Relaxed surfaces of HfB (I41/amd)

Miller indices refer to the conventional cell with roughly a = 3.4 Å, c = 18.4 Å. A slab's termination, or an adsorbate's site, needn't be the most stable one. Unless it was free, the lattice is the bulk crystal's, which may come from another functional.

A (001) slab (8 B and 8 Hf atoms), relaxed in r2SCAN:
16
Lattice="3.354 0 0 0 3.354 0 0 0 31.3982" pbc="T T F"
Hf 0 0 7.554
B 1.677 1.677 8.294
B 0 1.677 9.319
Hf 1.677 0 10.11
Hf 0 1.677 12.077
B 1.677 0 12.879
B 1.677 1.677 13.928
Hf 0 0 14.705
Hf 1.677 1.677 16.693
B 0 0 17.47
B 1.677 0 18.52
Hf 0 1.677 19.322
Hf 1.677 0 21.288
B 0 1.677 22.079
B 0 0 23.104
Hf 1.677 1.677 23.844
